Relaxed structures from a DFT study of Ga at the Σ9 (221)[1-10] symmetric tilt grain boundary in fcc Ag

They can include metastable forms and reference structures, such as a clean host or a free molecule. Learned potentials proposed many of the starting structures, and made any amorphous part.

A periodic cell (120 Ag atoms), relaxed in r2SCAN with the first 18 atoms held:
120
Lattice="8.7081 0 0 0 8.7081 0 0 0 27.9773" pbc="T T T"
Ag 1.451 1.013 0.616
Ag 4.354 1.013 0.616
Ag 7.257 1.013 0.616
Ag 0 3.361 1.223
Ag 2.903 3.361 1.223
Ag 5.805 3.361 1.223
Ag 1.451 5.84 1.803
Ag 4.354 5.84 1.803
Ag 7.257 5.84 1.803
Ag 0 1.486 26.174
Ag 2.903 1.486 26.174
Ag 5.805 1.486 26.174
Ag 1.451 7.715 26.754
Ag 4.354 7.715 26.754
Ag 7.257 7.715 26.754
Ag 0 5.367 27.361
Ag 2.903 5.367 27.361
Ag 5.805 5.367 27.361
Ag 2.901 8.198 2.534
Ag 5.804 8.198 2.534
Ag 8.706 8.199 2.534
Ag 1.448 1.919 3.289
Ag 4.351 1.919 3.289
Ag 7.254 1.919 3.289
Ag 2.898 4.372 3.905
Ag 5.801 4.372 3.905
Ag 8.703 4.372 3.905
Ag 1.446 6.777 4.58
Ag 4.349 6.777 4.579
Ag 7.252 6.777 4.58
Ag 2.896 0.467 5.311
Ag 5.798 0.467 5.311
Ag 8.701 0.467 5.312
Ag 1.443 2.908 5.965
Ag 4.346 2.908 5.965
Ag 7.248 2.908 5.965
Ag 2.893 5.334 6.637
Ag 5.796 5.334 6.637
Ag 8.698 5.334 6.637
Ag 1.44 7.727 7.349
Ag 4.342 7.727 7.349
Ag 7.245 7.727 7.349
Ag 2.89 1.445 8.021
Ag 5.792 1.445 8.021
Ag 8.695 1.445 8.021
Ag 1.436 3.887 8.674
Ag 4.339 3.887 8.674
Ag 7.242 3.887 8.674
Ag 2.886 6.286 9.407
Ag 5.789 6.286 9.407
Ag 8.692 6.286 9.407
Ag 1.435 8.689 10.082
Ag 4.338 8.689 10.082
Ag 7.241 8.689 10.082
Ag 2.883 2.438 10.695
Ag 5.785 2.438 10.695
Ag 8.688 2.438 10.695
Ag 1.431 4.866 11.451
Ag 4.334 4.866 11.451
Ag 7.237 4.866 11.451
Ag 2.884 7.224 12.187
Ag 5.786 7.224 12.187
Ag 8.689 7.224 12.187
Ag 1.424 1 12.759
Ag 4.327 1 12.759
Ag 7.229 1 12.759
Ag 2.879 3.346 13.371
Ag 5.782 3.346 13.371
Ag 8.684 3.346 13.371
Ag 1.438 7.709 14.601
Ag 4.341 7.709 14.601
Ag 7.244 7.709 14.601
Ag 2.891 5.362 15.204
Ag 5.794 5.362 15.204
Ag 8.697 5.362 15.205
Ag 1.433 2.883 15.79
Ag 4.336 2.883 15.79
Ag 7.238 2.883 15.79
Ag 2.888 0.523 16.518
Ag 5.791 0.523 16.518
Ag 8.694 0.523 16.518
Ag 1.441 6.801 17.274
Ag 4.344 6.801 17.274
Ag 7.247 6.801 17.274
Ag 2.89 4.348 17.89
Ag 5.793 4.348 17.89
Ag 8.695 4.348 17.89
Ag 1.44 1.942 18.568
Ag 4.342 1.942 18.568
Ag 7.245 1.942 18.567
Ag 2.893 8.25 19.297
Ag 5.796 8.25 19.297
Ag 8.699 8.25 19.297
Ag 1.442 5.808 19.952
Ag 4.345 5.808 19.952
Ag 7.247 5.808 19.952
Ag 2.893 3.381 20.624
Ag 5.796 3.381 20.624
Ag 8.699 3.381 20.624
Ag 1.443 0.986 21.337
Ag 4.346 0.986 21.337
Ag 7.249 0.986 21.337
Ag 2.895 7.267 22.009
Ag 5.798 7.267 22.009
Ag 8.7 7.267 22.009
Ag 1.444 4.825 22.664
Ag 4.346 4.825 22.664
Ag 7.249 4.825 22.664
Ag 2.897 2.426 23.394
Ag 5.8 2.426 23.394
Ag 8.703 2.426 23.394
Ag 1.447 0.02 24.071
Ag 4.349 0.02 24.071
Ag 7.252 0.02 24.071
Ag 2.897 6.274 24.686
Ag 5.8 6.274 24.686
Ag 8.703 6.274 24.686
Ag 1.45 3.844 25.443
Ag 4.353 3.845 25.443
Ag 7.255 3.845 25.443

A slab (119 Ag and 1 Ga atoms), relaxed in r2SCAN with the first 18 atoms held:
120
Lattice="8.7081 0 0 0 8.7081 0 0 0 39.79" pbc="T T F"
Ag 0.001 1.473 18.087
Ag 2.904 1.473 18.087
Ag 5.806 1.473 18.087
Ag 1.465 7.703 18.662
Ag 4.367 7.703 18.662
Ag 7.27 7.703 18.662
Ag 0.01 5.354 19.275
Ag 2.913 5.354 19.275
Ag 5.815 5.354 19.275
Ag 1.436 1 20.511
Ag 4.339 1 20.511
Ag 7.242 1 20.511
Ag 2.884 3.349 21.125
Ag 5.787 3.349 21.125
Ag 8.69 3.349 21.125
Ag 1.445 5.827 21.699
Ag 4.348 5.827 21.699
Ag 7.251 5.827 21.699
Ag 1.45 7.697 6.521
Ag 4.354 7.697 6.522
Ag 7.257 7.696 6.521
Ag -0.001 5.317 7.117
Ag 2.902 5.316 7.117
Ag 5.805 5.316 7.116
Ag 4.353 2.931 7.749
Ag 7.256 2.931 7.749
Ag 1.45 2.931 7.75
Ag 0 0.553 8.394
Ag 2.902 0.553 8.394
Ag 5.806 0.553 8.393
Ag 1.451 6.806 9.176
Ag 4.354 6.807 9.175
Ag 7.256 6.806 9.176
Ag 2.902 4.354 9.821
Ag 5.805 4.354 9.82
Ag 8.707 4.354 9.821
Ag 1.451 1.927 10.489
Ag 4.354 1.928 10.489
Ag 7.256 1.928 10.489
Ag 0 8.242 11.193
Ag 2.903 8.242 11.194
Ag 5.806 8.242 11.193
Ag 1.453 5.807 11.859
Ag 4.356 5.807 11.859
Ag 7.258 5.807 11.859
Ag 0.003 3.374 12.538
Ag 2.906 3.374 12.538
Ag 5.809 3.374 12.538
Ag 1.455 0.972 13.245
Ag 4.358 0.973 13.246
Ag 7.261 0.972 13.245
Ag 0.005 7.258 13.916
Ag 2.908 7.259 13.917
Ag 5.811 7.259 13.917
Ag 1.456 4.817 14.573
Ag 4.359 4.817 14.574
Ag 7.262 4.817 14.573
Ag 0.005 2.414 15.305
Ag 2.908 2.414 15.305
Ag 5.811 2.414 15.305
Ag 1.454 0.009 15.981
Ag 4.358 0.009 15.982
Ag 7.261 0.009 15.981
Ag 0.007 6.263 16.595
Ag 2.908 6.263 16.596
Ag 5.812 6.263 16.595
Ag 1.457 3.833 17.352
Ag 4.36 3.834 17.351
Ag 7.263 3.833 17.352
Ag 2.89 8.186 22.433
Ag 5.792 8.187 22.433
Ag 8.696 8.182 22.422
Ag 1.435 1.909 23.191
Ag 4.337 1.909 23.192
Ag 7.239 1.908 23.191
Ag 2.887 4.364 23.805
Ag 5.788 4.365 23.806
Ag 8.692 4.366 23.806
Ag 1.435 6.767 24.482
Ag 4.337 6.77 24.48
Ag 7.237 6.767 24.482
Ag 2.883 0.462 25.216
Ag 5.783 0.463 25.216
Ag 8.686 0.451 25.194
Ag 1.432 2.907 25.866
Ag 4.334 2.906 25.868
Ag 7.235 2.907 25.864
Ag 2.885 5.33 26.542
Ag 5.782 5.33 26.543
Ag 8.687 5.328 26.543
Ag 1.433 7.725 27.255
Ag 4.332 7.727 27.257
Ag 7.23 7.725 27.256
Ag 8.688 1.438 27.882
Ag 2.882 1.457 27.927
Ag 5.781 1.455 27.928
Ag 1.434 3.895 28.587
Ag 4.331 3.894 28.598
Ag 7.227 3.897 28.587
Ag 2.88 6.277 29.318
Ag 5.78 6.277 29.317
Ag 8.684 6.282 29.302
Ag 4.33 0.003 29.972
Ag 1.43 8.705 29.965
Ag 7.228 8.706 29.965
Ag 8.681 2.436 30.535
Ag 2.88 2.459 30.61
Ag 5.776 2.46 30.611
Ag 1.409 4.896 31.421
Ag 4.328 4.893 31.42
Ag 7.247 4.894 31.424
Ag 2.877 7.285 32.043
Ag 5.778 7.285 32.042
Ag 8.681 7.292 32.039
Ag 1.413 0.977 32.659
Ag 4.326 0.975 32.67
Ag 7.239 0.98 32.657
Ga 8.682 3.277 33.123
Ag 2.85 3.339 33.288
Ag 5.801 3.337 33.289

A slab (119 Ag and 1 Ga atoms), relaxed in r2SCAN with the first 18 atoms held:
120
Lattice="8.7081 0 0 0 8.7081 0 0 0 39.79" pbc="T T F"
Ag 0.001 1.473 18.087
Ag 2.904 1.473 18.087
Ag 5.806 1.473 18.087
Ag 1.465 7.703 18.662
Ag 4.367 7.703 18.662
Ag 7.27 7.703 18.662
Ag 0.01 5.354 19.275
Ag 2.913 5.354 19.275
Ag 5.815 5.354 19.275
Ag 1.436 1 20.511
Ag 4.339 1 20.511
Ag 7.242 1 20.511
Ag 2.884 3.349 21.125
Ag 5.787 3.349 21.125
Ag 8.69 3.349 21.125
Ag 1.445 5.827 21.699
Ag 4.348 5.827 21.699
Ag 7.251 5.827 21.699
Ag 1.438 7.707 6.529
Ag 4.34 7.708 6.528
Ag 7.243 7.708 6.529
Ag 2.889 5.327 7.126
Ag 5.792 5.327 7.126
Ag 8.695 5.327 7.126
Ag 1.438 2.94 7.757
Ag 4.34 2.94 7.757
Ag 7.243 2.94 7.758
Ag 2.889 0.561 8.401
Ag 5.792 0.562 8.401
Ag 8.695 0.561 8.402
Ag 1.439 6.815 9.182
Ag 4.342 6.815 9.182
Ag 7.244 6.815 9.181
Ag 2.89 4.362 9.827
Ag 5.792 4.362 9.827
Ag 8.695 4.362 9.827
Ag 1.439 1.936 10.494
Ag 4.342 1.935 10.494
Ag 7.245 1.935 10.495
Ag 2.892 8.249 11.198
Ag 5.795 8.249 11.198
Ag 8.698 8.249 11.198
Ag 1.443 5.813 11.865
Ag 4.346 5.813 11.864
Ag 7.248 5.813 11.864
Ag 2.896 3.38 12.542
Ag 5.799 3.379 12.543
Ag 8.702 3.38 12.542
Ag 1.447 0.977 13.249
Ag 4.349 0.978 13.248
Ag 7.253 0.977 13.249
Ag 2.9 7.263 13.92
Ag 5.803 7.263 13.92
Ag 8.706 7.263 13.92
Ag 1.45 4.82 14.579
Ag 4.353 4.82 14.576
Ag 7.256 4.82 14.577
Ag 0 2.417 15.308
Ag 2.902 2.417 15.307
Ag 5.805 2.417 15.308
Ag 1.45 0.011 15.983
Ag 4.353 0.011 15.982
Ag 7.256 0.011 15.982
Ag 0.003 6.265 16.597
Ag 2.906 6.264 16.597
Ag 5.808 6.264 16.596
Ag 1.456 3.833 17.356
Ag 4.358 3.834 17.352
Ag 7.261 3.835 17.353
Ag 2.89 8.187 22.43
Ag 5.793 8.189 22.431
Ag 8.695 8.187 22.43
Ag 1.434 1.91 23.189
Ag 4.337 1.911 23.191
Ag 7.239 1.91 23.191
Ag 2.886 4.368 23.805
Ag 5.79 4.37 23.801
Ag 8.692 4.367 23.805
Ag 1.433 6.771 24.48
Ag 4.336 6.773 24.479
Ag 7.238 6.774 24.481
Ag 2.882 0.462 25.206
Ag 5.784 0.464 25.214
Ag 8.687 0.461 25.207
Ag 1.432 2.91 25.862
Ag 4.337 2.913 25.862
Ag 7.233 2.913 25.863
Ag 2.885 5.337 26.544
Ag 5.784 5.335 26.537
Ag 8.684 5.336 26.543
Ag 1.43 7.729 27.252
Ag 4.333 7.73 27.254
Ag 7.232 7.729 27.251
Ag 2.884 1.458 27.903
Ag 5.784 1.465 27.926
Ag 8.681 1.46 27.903
Ag 1.427 3.907 28.578
Ag 4.333 3.9 28.593
Ag 7.231 3.899 28.593
Ag 2.877 6.292 29.314
Ag 5.783 6.274 29.311
Ag 8.685 6.291 29.315
Ag 1.426 0.026 29.963
Ag 4.333 0.003 29.957
Ag 7.228 0.002 29.957
Ag 2.872 2.451 30.575
Ag 5.78 2.457 30.613
Ag 8.69 2.451 30.576
Ag 1.426 4.909 31.409
Ag 4.314 4.9 31.418
Ag 7.245 4.901 31.418
Ag 5.778 7.272 32.032
Ag 2.859 7.306 32.056
Ag 8.699 7.308 32.053
Ga 1.427 0.92 32.659
Ag 4.324 0.941 32.659
Ag 7.236 0.94 32.659
Ag 0.001 3.248 33.242
Ag 2.85 3.247 33.242
Ag 5.78 3.318 33.264

A slab (119 Ag and 1 Ga atoms), relaxed in r2SCAN with the first 18 atoms held:
120
Lattice="8.7081 0 0 0 8.7081 0 0 0 39.79" pbc="T T F"
Ag 0.001 1.473 18.087
Ag 2.904 1.473 18.087
Ag 5.806 1.473 18.087
Ag 1.465 7.703 18.662
Ag 4.367 7.703 18.662
Ag 7.27 7.703 18.662
Ag 0.01 5.354 19.275
Ag 2.913 5.354 19.275
Ag 5.815 5.354 19.275
Ag 1.436 1 20.511
Ag 4.339 1 20.511
Ag 7.242 1 20.511
Ag 2.884 3.349 21.125
Ag 5.787 3.349 21.125
Ag 8.69 3.349 21.125
Ag 1.445 5.827 21.699
Ag 4.348 5.827 21.699
Ag 7.251 5.827 21.699
Ag 1.436 7.71 6.527
Ag 4.338 7.708 6.528
Ag 7.241 7.708 6.528
Ag 2.888 5.328 7.126
Ag 5.79 5.328 7.126
Ag 8.693 5.328 7.126
Ag 1.436 2.941 7.757
Ag 4.338 2.942 7.759
Ag 7.241 2.942 7.758
Ag 2.888 0.562 8.401
Ag 5.79 0.563 8.401
Ag 8.693 0.563 8.401
Ag 1.437 6.817 9.181
Ag 4.34 6.816 9.182
Ag 7.242 6.816 9.181
Ag 2.888 4.364 9.828
Ag 5.791 4.364 9.827
Ag 8.693 4.364 9.827
Ag 1.438 1.936 10.494
Ag 4.34 1.936 10.495
Ag 7.243 1.936 10.494
Ag 2.89 8.25 11.198
Ag 5.793 8.249 11.198
Ag 8.696 8.25 11.197
Ag 1.441 5.815 11.865
Ag 4.344 5.815 11.865
Ag 7.246 5.815 11.864
Ag 2.895 3.381 12.543
Ag 5.798 3.381 12.543
Ag 8.701 3.381 12.541
Ag 1.446 0.978 13.248
Ag 4.349 0.979 13.248
Ag 7.252 0.978 13.248
Ag 2.9 7.264 13.921
Ag 5.802 7.264 13.921
Ag 8.705 7.264 13.92
Ag 1.449 4.82 14.578
Ag 4.352 4.821 14.578
Ag 7.255 4.821 14.577
Ag 2.902 2.418 15.308
Ag 5.805 2.417 15.308
Ag 8.707 2.418 15.306
Ag 1.45 0.012 15.983
Ag 4.353 0.012 15.982
Ag 7.256 0.013 15.982
Ag 0.002 6.265 16.597
Ag 2.905 6.265 16.596
Ag 5.808 6.265 16.597
Ag 1.455 3.833 17.355
Ag 4.358 3.834 17.353
Ag 7.261 3.834 17.355
Ag 2.889 8.188 22.433
Ag 5.792 8.189 22.433
Ag 8.694 8.188 22.432
Ag 1.433 1.911 23.19
Ag 4.336 1.911 23.188
Ag 7.238 1.911 23.189
Ag 2.884 4.369 23.806
Ag 5.787 4.369 23.806
Ag 8.689 4.365 23.804
Ag 1.431 6.771 24.477
Ag 4.333 6.771 24.483
Ag 7.235 6.77 24.478
Ag 2.881 0.466 25.209
Ag 5.781 0.466 25.21
Ag 8.686 0.465 25.209
Ag 1.431 2.912 25.868
Ag 4.331 2.913 25.86
Ag 7.231 2.912 25.868
Ag 2.881 5.33 26.545
Ag 5.781 5.33 26.544
Ag 8.685 5.329 26.54
Ag 1.43 7.729 27.237
Ag 7.231 7.73 27.238
Ag 4.331 7.733 27.251
Ag 2.88 1.464 27.921
Ag 5.778 1.462 27.92
Ag 8.683 1.469 27.912
Ag 1.425 3.901 28.598
Ag 4.329 3.887 28.598
Ag 7.231 3.9 28.6
Ag 2.88 6.28 29.299
Ag 5.775 6.28 29.301
Ag 8.683 6.292 29.3
Ag 1.418 0.005 29.938
Ag 7.234 0.004 29.939
Ag 4.327 0.004 29.964
Ag 2.864 2.453 30.609
Ag 5.788 2.456 30.61
Ag 8.68 2.467 30.604
Ag 1.402 4.939 31.436
Ag 4.325 4.898 31.406
Ag 7.249 4.937 31.435
Ag 2.865 7.278 32.029
Ag 5.787 7.275 32.031
Ga 8.681 7.293 31.996
Ag 1.407 0.901 32.652
Ag 4.327 0.944 32.654
Ag 7.245 0.902 32.653
Ag 2.863 3.301 33.253
Ag 5.789 3.302 33.255
Ag 8.681 3.281 33.27

A slab (120 Ag and 1 Ga atoms), relaxed in r2SCAN with the first 18 atoms held:
121
Lattice="8.7081 0 0 0 8.7081 0 0 0 39.79" pbc="T T F"
Ag 0.001 1.473 18.087
Ag 2.904 1.473 18.087
Ag 5.806 1.473 18.087
Ag 1.465 7.703 18.662
Ag 4.367 7.703 18.662
Ag 7.27 7.703 18.662
Ag 0.01 5.354 19.275
Ag 2.913 5.354 19.275
Ag 5.815 5.354 19.275
Ag 1.436 1 20.511
Ag 4.339 1 20.511
Ag 7.242 1 20.511
Ag 2.884 3.349 21.125
Ag 5.787 3.349 21.125
Ag 8.69 3.349 21.125
Ag 1.445 5.827 21.699
Ag 4.348 5.827 21.699
Ag 7.251 5.827 21.699
Ag 1.44 7.709 6.525
Ag 4.342 7.708 6.528
Ag 7.245 7.708 6.528
Ag 2.891 5.328 7.123
Ag 5.794 5.327 7.123
Ag 8.697 5.328 7.124
Ag 1.44 2.942 7.757
Ag 4.343 2.942 7.757
Ag 7.245 2.942 7.758
Ag 2.891 0.563 8.4
Ag 5.795 0.563 8.402
Ag 8.697 0.563 8.399
Ag 1.441 6.817 9.18
Ag 4.343 6.817 9.181
Ag 7.246 6.816 9.181
Ag 2.891 4.364 9.826
Ag 5.794 4.364 9.826
Ag 8.697 4.364 9.826
Ag 1.441 1.936 10.494
Ag 4.343 1.937 10.494
Ag 7.247 1.937 10.494
Ag 8.699 8.25 11.197
Ag 2.893 8.25 11.197
Ag 5.796 8.25 11.198
Ag 1.444 5.815 11.864
Ag 4.347 5.815 11.864
Ag 7.25 5.815 11.864
Ag 2.898 3.381 12.541
Ag 5.801 3.381 12.541
Ag 8.704 3.381 12.541
Ag 1.449 0.979 13.248
Ag 4.351 0.979 13.248
Ag 7.255 0.979 13.247
Ag 2.901 7.265 13.919
Ag 5.804 7.265 13.921
Ag 8.707 7.265 13.92
Ag 1.451 4.822 14.577
Ag 4.354 4.821 14.576
Ag 7.257 4.821 14.576
Ag 0.001 2.418 15.307
Ag 2.903 2.418 15.307
Ag 5.806 2.418 15.307
Ag 1.451 0.013 15.983
Ag 4.353 0.013 15.983
Ag 7.257 0.013 15.982
Ag 0.003 6.265 16.596
Ag 2.906 6.265 16.597
Ag 5.809 6.263 16.596
Ag 1.456 3.834 17.355
Ag 4.359 3.834 17.352
Ag 7.261 3.834 17.354
Ag 2.89 8.188 22.432
Ag 5.792 8.19 22.435
Ag 8.695 8.188 22.432
Ag 1.435 1.908 23.182
Ag 4.338 1.912 23.191
Ag 7.239 1.912 23.19
Ag 2.888 4.369 23.806
Ag 5.789 4.369 23.808
Ag 8.691 4.369 23.808
Ag 1.433 6.775 24.479
Ag 4.338 6.776 24.481
Ag 7.238 6.776 24.482
Ag 2.885 0.469 25.21
Ag 5.786 0.474 25.218
Ag 8.687 0.471 25.209
Ag 1.432 2.905 25.852
Ag 4.337 2.913 25.873
Ag 7.235 2.913 25.871
Ag 2.884 5.339 26.538
Ag 5.785 5.338 26.544
Ag 8.686 5.339 26.537
Ag 1.43 7.745 27.241
Ag 4.335 7.746 27.249
Ag 7.232 7.747 27.251
Ag 2.884 1.461 27.93
Ag 5.783 1.466 27.943
Ag 8.68 1.459 27.931
Ag 1.427 3.878 28.545
Ag 4.329 3.903 28.597
Ag 7.234 3.903 28.602
Ag 2.888 6.321 29.28
Ag 5.779 6.308 29.303
Ag 8.672 6.322 29.28
Ag 1.425 0.01 29.977
Ag 4.322 0.015 29.991
Ag 7.236 0.016 29.991
Ag 2.881 2.449 30.627
Ag 5.777 2.482 30.626
Ag 8.676 2.45 30.628
Ag 1.423 4.867 31.2
Ag 4.33 4.936 31.386
Ag 7.225 4.936 31.386
Ag 2.877 7.301 32.108
Ag 5.778 7.321 32.051
Ag 8.679 7.303 32.111
Ag 1.424 1 32.697
Ag 4.318 1.012 32.688
Ag 7.235 1.012 32.687
Ag 2.867 3.426 33.306
Ag 5.777 3.382 33.28
Ag 8.686 3.426 33.308
Ga 1.423 5.689 33.712

A slab (119 Ag and 1 Ga atoms), relaxed in r2SCAN with the first 18 atoms held:
120
Lattice="8.7081 0 0 0 8.7081 0 0 0 39.79" pbc="T T F"
Ag 0.001 1.473 18.087
Ag 2.904 1.473 18.087
Ag 5.806 1.473 18.087
Ag 1.465 7.703 18.662
Ag 4.367 7.703 18.662
Ag 7.27 7.703 18.662
Ag 0.01 5.354 19.275
Ag 2.913 5.354 19.275
Ag 5.815 5.354 19.275
Ag 1.436 1 20.511
Ag 4.339 1 20.511
Ag 7.242 1 20.511
Ag 2.884 3.349 21.125
Ag 5.787 3.349 21.125
Ag 8.69 3.349 21.125
Ag 1.445 5.827 21.699
Ag 4.348 5.827 21.699
Ag 7.251 5.827 21.699
Ag 1.437 7.706 6.529
Ag 4.34 7.705 6.529
Ag 7.243 7.705 6.53
Ag 2.889 5.325 7.127
Ag 5.792 5.324 7.126
Ag 8.695 5.324 7.126
Ag 1.437 2.939 7.758
Ag 4.34 2.939 7.76
Ag 7.243 2.939 7.758
Ag 2.889 0.56 8.402
Ag 5.792 0.56 8.402
Ag 8.695 0.56 8.401
Ag 1.438 6.814 9.182
Ag 4.341 6.814 9.183
Ag 7.244 6.814 9.183
Ag 2.889 4.361 9.828
Ag 5.792 4.361 9.828
Ag 8.695 4.361 9.828
Ag 1.439 1.934 10.495
Ag 4.342 1.934 10.496
Ag 7.244 1.935 10.495
Ag 2.892 8.248 11.198
Ag 5.794 8.248 11.199
Ag 8.697 8.248 11.198
Ag 1.442 5.813 11.865
Ag 4.345 5.812 11.865
Ag 7.248 5.813 11.865
Ag 2.897 3.379 12.543
Ag 5.799 3.379 12.543
Ag 8.702 3.379 12.543
Ag 1.447 0.977 13.249
Ag 4.349 0.977 13.249
Ag 7.253 0.977 13.249
Ag 2.9 7.263 13.921
Ag 5.803 7.263 13.921
Ag 8.705 7.263 13.92
Ag 1.45 4.819 14.577
Ag 4.353 4.82 14.578
Ag 7.255 4.82 14.578
Ag 0 2.417 15.308
Ag 2.902 2.417 15.308
Ag 5.805 2.417 15.309
Ag 1.45 0.011 15.982
Ag 4.353 0.011 15.983
Ag 7.256 0.012 15.983
Ag 0.003 6.265 16.597
Ag 2.905 6.264 16.597
Ag 5.808 6.265 16.597
Ag 1.455 3.834 17.355
Ag 4.358 3.834 17.354
Ag 7.261 3.834 17.354
Ag 2.889 8.187 22.429
Ag 5.792 8.188 22.433
Ag 8.695 8.188 22.428
Ag 1.434 1.912 23.194
Ag 4.336 1.91 23.189
Ag 7.24 1.909 23.189
Ag 2.884 4.366 23.804
Ag 5.788 4.366 23.803
Ag 8.69 4.365 23.806
Ag 1.431 6.77 24.478
Ag 4.333 6.771 24.477
Ag 7.238 6.77 24.477
Ag 2.88 0.463 25.207
Ag 5.783 0.465 25.211
Ag 8.687 0.463 25.207
Ag 1.429 2.915 25.878
Ag 4.334 2.907 25.864
Ag 7.232 2.906 25.861
Ag 2.88 5.327 26.539
Ag 5.784 5.334 26.531
Ag 8.689 5.328 26.54
Ag 1.429 7.73 27.245
Ag 4.328 7.73 27.247
Ag 7.237 7.729 27.247
Ag 2.879 1.462 27.911
Ag 5.782 1.45 27.925
Ag 8.683 1.459 27.911
Ag 1.429 3.907 28.624
Ag 4.336 3.893 28.58
Ag 7.227 3.893 28.58
Ag 2.869 6.283 29.299
Ag 5.781 6.291 29.288
Ag 8.692 6.281 29.299
Ag 1.426 0.016 29.953
Ag 4.324 0.002 29.962
Ag 7.235 0.001 29.962
Ag 2.879 2.457 30.588
Ag 5.781 2.457 30.603
Ag 8.683 2.454 30.587
Ag 4.324 4.92 31.37
Ag 7.237 4.918 31.369
Ga 1.429 4.991 31.467
Ag 2.873 7.276 32.04
Ag 5.782 7.298 32.028
Ag 8.692 7.274 32.036
Ag 1.429 0.966 32.658
Ag 4.324 0.978 32.658
Ag 7.242 0.978 32.658
Ag 2.858 3.389 33.206
Ag 5.782 3.355 33.245
Ag 8.706 3.388 33.205

A slab (120 Ag atoms), relaxed in r2SCAN with the first 18 atoms held:
120
Lattice="8.7081 0 0 0 8.7081 0 0 0 39.79" pbc="T T F"
Ag 0.001 1.473 18.087
Ag 2.904 1.473 18.087
Ag 5.806 1.473 18.087
Ag 1.465 7.703 18.662
Ag 4.367 7.703 18.662
Ag 7.27 7.703 18.662
Ag 0.01 5.354 19.275
Ag 2.913 5.354 19.275
Ag 5.815 5.354 19.275
Ag 1.436 1 20.511
Ag 4.339 1 20.511
Ag 7.242 1 20.511
Ag 2.884 3.349 21.125
Ag 5.787 3.349 21.125
Ag 8.69 3.349 21.125
Ag 1.445 5.827 21.699
Ag 4.348 5.827 21.699
Ag 7.251 5.827 21.699
Ag 1.441 7.707 6.528
Ag 4.344 7.707 6.528
Ag 7.246 7.707 6.528
Ag 2.893 5.327 7.124
Ag 5.795 5.327 7.124
Ag 8.698 5.327 7.125
Ag 1.441 2.941 7.757
Ag 4.344 2.941 7.757
Ag 7.247 2.941 7.757
Ag 2.893 0.562 8.4
Ag 5.795 0.562 8.4
Ag 8.698 0.562 8.4
Ag 1.442 6.815 9.181
Ag 4.344 6.815 9.181
Ag 7.247 6.815 9.181
Ag 2.892 4.363 9.826
Ag 5.795 4.362 9.826
Ag 8.698 4.363 9.826
Ag 1.442 1.935 10.494
Ag 4.345 1.935 10.494
Ag 7.247 1.935 10.494
Ag 2.895 8.249 11.197
Ag 5.798 8.249 11.197
Ag 8.7 8.249 11.197
Ag 1.445 5.814 11.864
Ag 4.348 5.814 11.864
Ag 7.251 5.814 11.864
Ag 2.899 3.38 12.542
Ag 5.802 3.38 12.542
Ag 8.704 3.38 12.542
Ag 1.449 0.977 13.248
Ag 4.352 0.977 13.248
Ag 7.255 0.977 13.248
Ag -0.001 7.263 13.92
Ag 2.902 7.263 13.92
Ag 5.805 7.263 13.92
Ag 1.452 4.82 14.577
Ag 4.354 4.82 14.577
Ag 7.257 4.82 14.577
Ag 0.001 2.417 15.307
Ag 2.904 2.417 15.307
Ag 5.806 2.417 15.307
Ag 1.452 0.012 15.982
Ag 4.354 0.012 15.982
Ag 7.257 0.012 15.982
Ag 0.004 6.264 16.596
Ag 2.907 6.264 16.596
Ag 5.809 6.264 16.597
Ag 1.456 3.833 17.355
Ag 4.359 3.834 17.354
Ag 7.261 3.833 17.355
Ag 2.89 8.187 22.431
Ag 5.792 8.187 22.431
Ag 8.695 8.188 22.431
Ag 1.434 1.909 23.19
Ag 4.337 1.91 23.19
Ag 7.24 1.909 23.19
Ag 2.887 4.366 23.804
Ag 5.79 4.366 23.804
Ag 8.693 4.366 23.804
Ag 1.435 6.772 24.479
Ag 4.338 6.771 24.479
Ag 7.24 6.771 24.479
Ag 2.884 0.466 25.209
Ag 5.787 0.466 25.209
Ag 8.69 0.466 25.209
Ag 1.433 2.909 25.866
Ag 4.336 2.909 25.866
Ag 7.239 2.909 25.866
Ag 2.883 5.331 26.538
Ag 5.785 5.331 26.538
Ag 8.688 5.331 26.538
Ag 1.429 7.734 27.244
Ag 4.332 7.734 27.244
Ag 7.235 7.734 27.244
Ag 2.878 1.459 27.922
Ag 5.781 1.46 27.922
Ag 8.684 1.46 27.922
Ag 1.425 3.894 28.589
Ag 4.328 3.895 28.589
Ag 7.23 3.895 28.589
Ag 2.875 6.289 29.293
Ag 5.778 6.289 29.293
Ag 8.68 6.289 29.293
Ag 1.423 0.009 29.96
Ag 4.325 0.009 29.96
Ag 7.228 0.009 29.96
Ag 2.874 2.462 30.606
Ag 5.777 2.462 30.606
Ag 8.68 2.462 30.606
Ag 1.423 4.917 31.388
Ag 4.325 4.917 31.388
Ag 7.228 4.917 31.388
Ag 2.873 7.295 32.031
Ag 5.777 7.296 32.031
Ag 8.679 7.295 32.031
Ag 1.423 0.973 32.664
Ag 4.325 0.973 32.663
Ag 7.228 0.973 32.664
Ag 2.874 3.354 33.26
Ag 5.776 3.354 33.26
Ag 8.679 3.354 33.26
